Relaxed structures: amorphous Si53B34H13 at 2.191 g/cm³

A learned potential made each cell by melting and quenching, and DFT then relaxed it at 0 K.

A cell of the glass, at a fixed density (B38H14Si59), relaxed in r2SCAN+rVV10:
111
Lattice="11.6419 0 0 0 11.6419 0 0 0 11.6419" pbc="T T T"
Si 1.279 2.875 0.281
Si 10.214 9.39 0.326
B 7.305 3.808 0.401
B 0.027 7.962 0.418
H 7.946 0.374 0.708
Si 7.843 6.947 0.725
Si 2.277 4.886 0.905
H 9.639 3.043 1.318
B 8.822 3.917 1.315
B 6.032 6.372 1.325
Si 4.648 1.593 1.431
B 5.906 4.565 1.352
B 9.261 5.624 1.472
Si 11.069 6.444 1.521
Si 1.708 8.377 1.478
Si 11.204 0.268 1.675
H 5.133 7.094 1.671
B 7.837 0.254 1.924
Si 4.115 3.817 1.856
Si 6.636 10.17 1.977
B 7.218 3.682 2.127
Si 9.098 10.166 2.288
Si 1.191 1.821 2.418
Si 1.413 10.502 2.539
B 9.406 0.61 2.603
Si 6.613 1.786 2.715
B 6.656 5.314 2.675
Si 1.451 6.201 2.694
Si 3.116 0.494 2.774
B 8.377 4.855 2.766
H 8.236 7.252 3.522
H 11.322 7.798 3.716
Si 9.633 1.841 4.169
Si 3.749 4.193 4.187
B 9.389 9.474 4.163
Si 6.14 9.702 4.225
Si 0.23 2.392 4.446
B 8.742 7.841 4.412
B 4.106 0.731 4.532
B 5.732 1.515 4.533
Si 8.719 3.992 4.517
B 2.122 5.477 4.477
Si 5.647 5.624 4.454
B 10.523 8.172 4.524
Si 0.909 10.442 4.856
B 5.549 11.45 5.04
B 4.266 2.43 5.133
Si 4.732 7.857 5.064
B 7.913 9.224 5.092
B 3.095 6.518 5.317
B 10.742 9.741 5.298
Si 0.879 4.342 5.58
B 9.124 10.43 5.656
Si 1.305 0.879 5.849
Si 9.78 6.772 5.816
Si 8.623 0.7 5.919
Si 2.857 9.64 5.922
B 4.054 11.271 5.923
B 6.623 0.946 5.969
B 3.25 1.209 5.979
B 5.813 2.521 6.038
Si 6.856 4.246 5.966
Si 10.281 4.617 6.061
B 8.079 7.796 6.113
B 10.965 8.33 6.313
H 7.128 7.136 6.388
H 0.391 8.013 6.747
B 8.306 9.383 6.824
B 5.604 11.426 6.828
B 4.266 2.319 6.9
B 10.067 9.704 6.959
Si 2.989 6.758 7.334
B 9.445 8.097 7.298
B 4.13 0.607 7.394
Si 5.16 8.27 7.403
B 5.708 1.413 7.456
H 3.774 3.211 7.537
Si 6.636 9.989 7.748
B 2.996 8.757 7.758
Si 0.344 1.169 7.947
Si 9.609 1.393 7.938
Si 0.857 3.613 7.937
H 10.546 10.346 7.852
Si 10.136 3.68 8.195
Si 7.187 5.023 8.186
H 4.05 9.315 8.224
H 3.55 0.261 8.383
Si 3.917 5.162 8.915
Si 1.563 5.705 8.956
Si 5.812 6.706 8.984
Si 9.783 7.344 9.109
Si 6.278 1.583 9.413
Si 1.922 9.22 9.434
Si 5.755 3.837 9.598
Si 9.109 5.179 9.598
Si 0.924 11.39 9.73
Si 8.497 0.509 9.873
Si 7.136 10.132 10
Si 0.281 7.642 10.066
Si 2.438 1.243 10.659
Si 8.521 8.432 10.719
Si 3.083 6.301 10.899
Si 4.703 0.702 10.957
Si 10.609 11.531 11.062
Si 5.372 5.569 11.158
H 7.143 2.879 11.329
H 11.553 2.971 11.317
Si 3.295 8.682 11.336
H 7.374 4.982 11.376
B 8.659 4.989 11.576
Si 5.33 10.099 11.566

A cell of the glass, at a fixed density (B37H15Si58), relaxed in r2SCAN+rVV10:
110
Lattice="11.5708 0 0 0 11.5708 0 0 0 11.5708" pbc="T T T"
Si 9.65 8.81 0.201
B 8.122 3.418 0.341
Si 3.426 3.892 0.354
B 5.78 1.472 0.561
B 6.379 3.175 0.782
B 7.5 1.887 0.868
H 5.28 6.182 1.006
Si 0.202 8.07 0.953
H 8.775 4.092 1.079
Si 6.705 8.574 1.116
Si 4.563 9.474 1.091
Si 3.788 6.16 1.189
Si 8.156 10.363 1.2
Si 2.098 11.552 1.437
Si 11.478 5.776 1.495
Si 0.231 1.653 1.579
Si 4.558 0.258 1.691
H 5.945 3.824 1.681
H 8.018 1.491 1.877
H 10.113 5.782 2.094
Si 1.043 3.816 2.346
Si 3.406 3.623 2.632
Si 3.731 7.967 2.72
Si 0.328 9.098 2.98
H 6.648 2.438 3.194
Si 7.523 7.928 3.245
Si 8.211 11.547 3.211
B 1.742 10.569 3.259
Si 10.376 0.992 3.433
H 8.026 6.527 3.392
B 5.438 0.204 3.573
B 2.253 8.865 3.682
B 6.584 1.424 3.837
Si 4.275 1.847 3.895
H 9.55 3.746 3.91
B 0.05 11.024 3.908
Si 5.466 8.146 4.267
B 10.291 3.039 4.547
Si 3.812 5.193 4.493
H 10.25 7.139 4.469
B 11.071 8 4.526
Si 8.584 9.654 4.507
Si 0.626 3.669 4.629
B 1.115 7.659 4.596
B 10.613 9.623 4.587
B 2.815 10.192 4.742
B 1.499 11.408 4.839
Si 4.885 10.397 4.961
Si 2.108 1.809 5.14
Si 1.626 5.794 5.21
B 9.657 1.699 5.371
B 2.232 8.697 5.401
Si 7.627 1.597 5.534
B 0.09 10.64 5.59
Si 4.408 3.313 5.683
H 3.128 8.081 5.893
B 0.388 8.837 5.871
B 1.647 10.146 6.128
Si 5.603 6.933 6.277
B 7.853 10.016 6.337
Si 10.556 0.33 6.619
B 6.039 10.534 6.741
B 7.375 0.085 6.753
Si 10.041 3.118 6.754
H 10.249 6.416 6.819
H 11.564 8.387 6.903
Si 6.539 3.174 7.047
H 11.493 3.211 7.114
Si 9.422 5.278 7.299
Si 7.067 5.425 7.388
Si 6.712 8.683 7.369
B 8.93 10.978 7.373
Si 3.028 2.456 7.475
Si 1.907 6.304 7.542
Si 3.888 7.513 7.76
H 9.467 8.43 7.762
B 8.638 9.287 7.829
Si 0.964 1.16 7.952
Si 2.089 10.632 8.034
B 6.191 0.147 8.095
B 7.937 0.424 8.362
Si 5.129 1.857 8.428
Si 8.375 2.347 8.519
Si 2.779 4.473 8.64
B 5.819 10.084 8.604
Si 3.929 9.574 9.03
B 8.684 10.543 9.048
B 7.41 9.299 9.22
Si 10.018 4.362 9.435
Si 4.446 5.976 9.372
Si 0.92 7.319 9.522
B 7.03 11.023 9.493
Si 0.658 9.723 9.61
Si 0.055 2.489 9.665
Si 6.747 5.833 9.75
B 8.359 3.498 10.205
Si 10.219 10.555 10.345
Si 1.561 3.996 10.549
Si 5.155 2.802 10.686
Si 7.671 7.887 10.673
Si 11.455 5.614 10.757
Si 3.175 7.285 10.83
B 6.857 4.104 10.888
B 3.389 9.285 11.026
B 8.647 1.95 11.101
B 1.63 8.623 11.149
Si 10.484 1.168 11.216
Si 7.184 0.275 11.273
H 6.713 5.21 11.442
B 2.041 10.256 11.39

A cell of the glass, at a fixed density (B38H14Si59), relaxed in r2SCAN+rVV10:
111
Lattice="11.6419 0 0 0 11.6419 0 0 0 11.6419" pbc="T T T"
H 5.623 8.291 0.479
B 3.933 10.285 0.763
Si 10.541 10.95 0.887
B 4.886 8.975 1.106
Si 2.687 5.496 1.157
Si 5.128 5.636 1.24
Si 8.61 1.581 1.3
Si 5.356 3.325 1.379
Si 8.992 9.346 1.397
Si 2.428 2.022 1.617
Si 10.644 3.321 1.582
Si 8.939 4.995 1.626
Si 1.737 7.651 1.55
B 3.285 8.993 1.815
Si 5.336 10.741 2.148
Si 7.615 11.197 2.077
B 3.188 10.711 2.201
Si 7.472 3.295 2.284
B 2.255 4.006 2.448
Si 10.607 0.873 2.584
B 0.759 3.148 2.581
B 3.822 3.072 2.717
B 2.336 0.332 2.858
B 0.886 1.292 2.854
Si 4.914 8.685 3.182
Si 8.675 6.625 3.29
Si 6.264 6.735 3.259
Si 10.057 8.583 3.306
Si 0.604 7.681 3.649
B 3.151 4.343 3.88
B 1.328 4.061 3.991
H 3.531 5.467 4.01
B 8.167 11.31 3.999
Si 3.857 1.146 4.072
B 1.001 2.389 4.123
B 9.761 0.331 4.328
B 1.691 0.849 4.411
B 4.266 3.125 4.379
B 9.552 10.193 4.41
Si 7.932 3.119 4.55
H 7.275 8.978 4.756
Si 9.462 5.054 4.854
Si 0.196 5.569 4.872
B 8.325 1.166 5.025
B 7.933 9.933 5.047
Si 4.243 9.306 5.329
Si 2.477 2.904 5.389
Si 5.816 3.819 5.424
Si 1.91 8.879 5.365
B 7.142 11.503 5.438
Si 5.106 11.487 5.544
B 10.576 11.037 5.627
Si 6.141 6.137 5.658
Si 0.988 11.068 5.793
B 9.78 0.931 6.039
H 3.295 5.405 5.977
B 9.403 9.731 6.061
H 9.712 8.637 6.391
B 8.134 0.629 6.745
Si 8.243 5.753 6.684
B 7.961 10.537 6.661
B 0.911 6.026 6.758
B 1.934 7.486 6.848
B 2.687 5.843 6.895
B 9.53 11.163 7.045
Si 5.096 7.869 7.063
Si 10.592 2.429 7.154
H 7.216 9.689 7.171
Si 1.288 2.851 7.379
Si 4.339 0.825 7.52
Si 5.4 2.957 7.506
H 8.734 6.92 7.474
H 11.263 8.265 7.592
Si 1.972 0.596 7.703
B 0.498 7.51 7.844
Si 8.791 3.786 7.873
B 1.701 4.776 7.912
B 3.384 7.143 7.878
Si 7.36 1.943 8.126
H 10.082 11.09 8.089
H 9.534 8.626 8.333
B 2.027 8.127 8.487
B 3.235 5.486 8.583
Si 11.63 5.715 8.612
H 2.102 9.308 8.622
Si 6.532 9.331 8.575
Si 4.887 4.424 9.267
Si 5.588 11.405 9.269
Si 10.49 1.616 9.464
B 1.786 5.48 9.541
B 2.804 6.92 9.539
Si 8.76 9.113 9.485
B 1.053 7.157 9.59
Si 9.87 4.66 9.711
H 3.832 9.139 9.875
Si 1.988 0.085 9.98
B 6.662 1.303 9.952
H 5.961 7.334 10.18
Si 9.934 11.058 10.181
H 3.439 7.19 10.515
Si 3.87 10.487 10.478
Si 8.494 1.3 10.677
Si 6.144 5.929 10.687
Si 5.177 2.529 10.773
Si 2.84 2.067 10.965
Si 11.266 3.24 10.985
Si 1.795 4.191 10.999
Si 0.42 10.339 10.982
Si 8.481 5.826 11.15
Si 9.48 7.907 11.304
Si 0.284 8.002 11.257

A cell of the glass, at a fixed density (B36H14Si57), relaxed in r2SCAN+rVV10:
107
Lattice="11.495 0 0 0 11.495 0 0 0 11.495" pbc="T T T"
H 7.277 7.564 0.196
Si 1.83 5.083 0.321
H 4.818 8.309 0.279
B 7.444 4.967 0.418
H 4.945 5.647 0.489
H 9.886 5.904 0.649
Si 6.45 11.478 0.688
Si 8.834 0.192 0.902
B 1.275 1.695 1.042
B 1.062 3.392 1.011
B 7.302 6.654 0.961
Si 5.585 2.204 1.117
Si 9.571 2.491 1.069
B 5.941 5.528 1.141
Si 11.146 8.6 1.205
B 8.78 5.688 1.269
B 6.613 3.889 1.531
B 8.381 4.003 1.613
Si 3.183 10.83 1.813
B 11.445 2.509 1.952
B 2.461 1.15 2.17
B 6.356 6.653 2.487
B 8.143 6.769 2.519
Si 1.476 9.324 2.537
Si 2.564 5.505 2.563
B 0.778 1.1 2.662
Si 5.395 10.44 2.656
B 5.948 4.935 2.808
Si 0.557 4.334 2.868
Si 9.414 8.303 2.871
Si 9.139 10.621 2.941
B 8.785 5.15 2.952
Si 4.175 1.913 3.062
B 7.432 4.017 3.092
Si 5.215 8.121 3.316
Si 4.244 4.229 3.527
Si 11.439 10.923 3.472
Si 2.806 7.685 3.627
B 0.432 2.432 3.702
B 7.265 5.683 3.675
B 2.026 1.588 3.754
H 7.446 3.082 3.841
H 1.575 2.978 4.022
Si 10.416 5.313 4.113
B 5.021 0.36 4.24
Si 7.327 11.135 4.393
Si 10.485 7.551 4.841
B 4.008 10.964 5.176
Si 10.778 1.95 5.258
Si 2.336 0.588 5.434
Si 8.45 1.537 5.597
B 2.409 7.999 5.604
Si 5.693 8.309 5.639
Si 3.858 4.786 5.741
Si 7.388 5.704 5.665
Si 5.88 1.301 5.799
Si 0.233 11.177 5.883
Si 10.568 4.123 6.126
Si 0.605 8.67 6.113
Si 7.59 9.536 6.162
Si 3.745 9.335 6.279
Si 8.752 7.431 6.39
Si 8.329 3.735 6.576
Si 5.391 6.245 6.693
Si 2.302 6.258 6.651
Si 4.714 2.968 6.968
Si 8.388 11.441 7.353
Si 2.913 1.507 7.478
Si 0.536 5.097 7.608
Si 10.628 11.451 7.997
Si 6.341 0.706 8.072
B 3.935 9.805 8.202
Si 3.826 5.997 8.438
Si 1.559 3.202 8.494
Si 0.509 8.874 8.502
Si 8.836 6.508 8.626
B 3.192 11.361 8.702
Si 8.148 4.122 8.843
Si 6.065 2.921 8.899
B 2.339 9.724 9.024
B 4.958 11.07 8.965
Si 11.135 6.687 9.133
H 6.232 8.795 9.071
B 10.446 9.851 9.238
Si 11.378 1.792 9.253
H 3.59 7.365 9.41
B 5.26 9.395 9.411
H 7.909 7.284 9.487
B 3.683 8.64 9.47
H 8.042 10.34 9.693
B 8.976 9.608 9.909
H 8.526 1.451 9.955
Si 3.09 4.237 9.995
B 3.953 0.378 10.212
Si 9.437 2.632 10.175
B 2.372 11.031 10.25
Si 4.464 2.366 10.594
H 7.484 4.77 10.737
H 8.746 8.774 10.75
B 2.68 9.327 10.705
B 5.23 10.686 10.698
Si 0.811 0.536 10.967
B 4.441 9.111 10.974
H 1.905 8.657 11.324
Si 10.589 10.451 11.262
Si 0.006 6.605 11.442
B 3.619 10.608 11.417

A cell of the glass, at a fixed density (B38H14Si58), relaxed in r2SCAN+rVV10:
110
Lattice="11.5893 0 0 0 11.5893 0 0 0 11.5893" pbc="T T T"
Si 6.896 11.018 0.157
B 3.063 7.352 0.416
B 4.617 8.231 0.399
Si 11.273 2.574 0.494
B 5.228 5.442 0.548
B 3.441 5.622 0.529
B 5.989 7.064 0.504
Si 9.671 6.126 0.763
Si 6.057 3.664 0.946
Si 9.263 3.832 0.946
H 2.092 7.832 0.924
H 9.457 0.465 1.019
H 2.73 4.825 1.065
Si 5.082 0.439 1.33
Si 10.172 10.589 1.286
B 4.463 6.77 1.39
Si 7.781 7.414 1.426
Si 2.513 10.883 1.529
Si 4.478 9.787 1.63
H 10.728 6.497 1.753
Si 8.034 9.772 1.837
H 2.927 2.466 2.199
B 0.424 1.965 2.263
H 7.896 1.067 2.528
H 4.459 6.839 2.656
B 1.424 0.441 2.762
B 2.04 2.074 2.885
Si 10.973 0.349 3.006
B 5.542 1.365 3.073
H 0.696 4.379 3.123
Si 6.644 3.306 3.218
Si 9.141 3.473 3.298
H 4.637 2.095 3.363
B 0.712 3.227 3.447
H 0.171 7.366 3.431
B 7.214 1.327 3.485
Si 5.824 9.533 3.513
B 10.78 2.315 3.658
Si 7.76 6.807 3.735
B 7.917 10.201 3.871
B 2.259 0.775 4.227
Si 5.577 7.321 4.236
H 3.311 0.26 4.445
B 0.769 11.473 4.405
H 2.853 9.442 4.464
B 6.091 0.675 4.624
Si 10.891 7.395 4.647
B 7.766 0.162 4.716
Si 9.41 5.416 4.726
Si 8.9 8.643 4.686
H 0.733 10.321 4.709
Si 2.2 2.715 4.783
B 11.009 1.04 4.973
B 6.53 10.591 4.95
B 0.159 2.679 5.11
Si 5.459 4.199 5.094
B 1.07 1.164 5.56
B 3.752 3.343 5.648
Si 2.749 9.106 5.916
Si 9.326 0.57 6.003
Si 5.086 1.774 6.09
Si 4.592 7.782 6.273
Si 0.818 7.809 6.444
Si 6.302 9.387 6.545
B 6.499 3.167 6.574
Si 11.275 3.974 6.598
B 9.375 4.529 6.649
Si 8.359 2.777 6.735
B 6.247 4.955 6.787
Si 7.973 5.934 6.902
Si 8.298 8.268 6.921
Si 3.071 4.413 7.182
Si 1.133 5.647 7.342
Si 1.441 0.773 7.487
Si 3.151 10.805 7.558
B 4.641 0.542 7.654
Si 4.703 5.961 7.718
B 9.388 11.389 7.931
B 9.189 1.51 8.026
Si 6.22 11.136 8.217
Si 6.057 3.601 8.41
Si 0.57 9.006 8.448
Si 11.279 11.165 8.421
Si 2.329 2.613 8.565
Si 10.513 3.025 8.578
B 7.899 0.625 8.674
Si 9.315 5.133 8.841
Si 8.705 9.613 8.824
Si 4.558 1.894 9.13
Si 2.667 9.492 9.458
B 4.551 6.637 9.613
Si 1.189 5.781 9.745
Si 6.555 9.572 9.934
Si 7.315 4.669 10.016
Si 10.532 8.915 10.056
Si 0.679 3.5 10.151
H 4.209 4.167 10.158
Si 10.612 6.591 10.264
B 3.718 8.006 10.429
B 2.988 6.368 10.538
B 5.543 7.863 10.499
Si 7.929 1.283 10.644
B 5.923 6.078 10.618
B 4.327 5.247 10.651
Si 2.316 1.727 10.812
Si 1.644 10.966 10.987
Si 10.16 0.754 11.113
B 11.218 10.581 11.09
B 7.693 3.216 11.404
Si 4.491 2.131 11.505

A cell of the glass, at a fixed density (B37H15Si58), relaxed in r2SCAN+rVV10:
110
Lattice="11.5708 0 0 0 11.5708 0 0 0 11.5708" pbc="T T T"
H 9.667 5.092 0.047
Si 3.647 4.28 0.163
Si 0.419 10.821 0.479
Si 9.59 10.802 0.805
B 0.295 3.898 0.88
B 0.871 2.196 0.952
Si 3.991 9.221 0.995
Si 3.86 6.95 1.134
Si 9.117 1.624 1.203
Si 6.178 9.976 1.234
B 2.016 3.645 1.255
Si 5.58 4.185 1.572
Si 7.69 7.003 1.553
B 10.85 2.64 1.714
Si 5.53 0.568 1.864
Si 1.634 6.858 1.893
Si 2.176 10.265 2.007
B 1.094 4.922 2.165
H 10.065 5.023 2.235
Si 8.181 9.201 2.169
B 2.083 2.181 2.3
B 11.037 4.277 2.391
Si 5.608 6.383 2.492
B 0.421 1.641 2.604
Si 3.308 0.638 2.671
H 0.177 0.486 2.806
Si 7.464 1.395 2.931
B 2.211 3.829 3.003
H 10.707 9.787 3.248
Si 8.754 5.595 3.277
B 11.093 2.904 3.479
H 3.227 4.272 3.465
Si 6.358 3.348 3.595
Si 1.944 8.524 3.584
B 0.652 4.251 3.735
B 1.243 2.608 3.819
H 4.562 9.061 3.979
H 3.45 0.381 4.125
H 10.007 0.26 4.173
H 10.222 2.667 4.257
Si 11.352 8.92 4.282
Si 7.893 8.334 4.431
Si 9.902 7.131 4.508
B 7.582 4.612 4.559
Si 8.619 0.298 4.706
Si 6.485 6.38 4.678
B 3.586 8.959 4.709
H 1.595 2.202 4.873
H 3.524 2.067 4.996
H 3.205 10.072 5.04
H 0.823 0.396 5.091
Si 4.637 3.001 5.165
Si 0.88 5.145 5.504
H 5.739 11.536 5.578
Si 8.434 9.905 6.016
Si 7.551 3.705 6.426
Si 10.816 9.781 6.408
Si 0.462 0.243 6.516
Si 10.793 6.302 6.475
Si 4.156 8.284 6.519
Si 8.518 1.601 6.643
B 4.43 4.311 6.739
Si 5.305 6.192 6.726
B 5.705 2.81 6.77
B 5.775 11.36 6.76
Si 2.562 4.945 7.151
H 8.527 7.017 7.26
B 7.059 10.263 7.427
B 5.243 9.823 7.485
Si 10.621 1.861 7.55
B 7.189 0.442 7.669
B 5.569 1.234 7.818
Si 2.366 7.363 7.777
Si 0.057 8.048 7.796
Si 2.34 0.173 7.928
Si 10.706 4.308 7.931
B 4.42 11.418 7.935
B 7.725 4.734 8.182
B 8.188 6.445 8.253
B 6.443 5.965 8.389
Si 5.028 3.34 8.534
B 6.402 9.426 8.837
Si 1.262 4.054 8.895
B 9.191 5.196 9.03
B 7.673 10.742 9.038
B 4.783 10.145 9.106
B 6.424 4.483 9.348
Si 1.731 1.816 9.504
Si 6.987 7.6 9.47
Si 6.937 1.073 9.581
Si 10.581 1.011 9.79
B 8.138 4.021 9.809
B 8.948 6.841 9.842
Si 10.493 8.191 9.884
Si 9.499 10.425 9.979
Si 1.48 10.831 9.998
Si 2.803 7.243 10.053
Si 3.747 2.532 10.239
B 5.808 6.005 10.156
Si 3.408 9.664 10.389
Si 8.707 2.214 10.509
Si 6.199 10.544 10.56
B 8.873 5.353 10.77
Si 0.589 5.043 10.851
B 4.214 6.094 10.894
B 0.676 1.103 11.115
B 7.669 6.628 11.148
Si 5.242 1.14 11.227
Si 6.934 4.725 11.319
Si 0.747 7.354 11.267
